Crystal record: Ba4Pd8As4BiSb3 (Amm2)

Ba4Pd8As4BiSb3 was built from BaPd2AsSb (I4/mmm; itself a constructed crystal) by replacing 25% of the Sb by Bi in an ordered pattern.

We optimised the atoms and lattice with plane-wave r2SCAN in VASP, keeping the symmetry. For comparison we relaxed it with PBEsol (VASP) and the machine-learned potential PET-OMat-S.

Computing times, on virtual CPUs of a shared AMD EPYC server
Method | k-points | One run
r2SCAN (VASP) | 5×5×5 | 4 min on 16 CPUs
PBEsol (VASP) | 5×5×5 | 3.5 min on 8 CPUs
MS-PBEl (VASP) | 5×5×5 | 6.5 min on 6 CPUs
PET-OMat-S | n/a | under 1 s on 1 CPU
One run is the wall time to compute the 20-atom cell from scratch, at fixed geometry with those k-points, plus any analysis of its bands, orbitals and charges, which differs between methods.

The density of states is a broadened average over interpolated bands, and can be 20% or more from the value at the Fermi level itself.

Orthorhombic, Amm2 (No. 38), with a = 6.600 Å, b = 6.595 Å, c = 21.407 Å
As 8f (0.251, 0.252, 0.2495)
Pd 8f (0.260, 0.253, 0.0020), 2a (0, 0, 0.2943), 2b (1/2, 0, 0.8003), 2b (1/2, 0, 0.2007), 2a (0, 0, 0.7004)
Bi 2a (0, 0, 0.4278)
Sb 2b (1/2, 0, 0.9305), 2b (1/2, 0, 0.0718), 2a (0, 0, 0.5707)
Ba 2a (0, 0, 0.1290), 2b (1/2, 0, 0.6307), 2b (1/2, 0, 0.3687), 2a (0, 0, 0.8693)

Formation energy (eV/atom): r2SCAN gives −0.837, PBEsol gives −0.784, PET-OMat-S gives −0.749
Volume per atom (Å³): r2SCAN gives 23.30, PBEsol gives 22.42, PET-OMat-S gives 23.78
Bulk modulus (GPa): PET-OMat-S gives 67
Density of states within 0.4 eV of E_F (states/eV per atom): r2SCAN gives 0.40, PBEsol gives 0.43

It has no band gap in r2SCAN.

At 0 K, PET-OMat-S finds no imaginary vibration in a supercell of 80 atoms.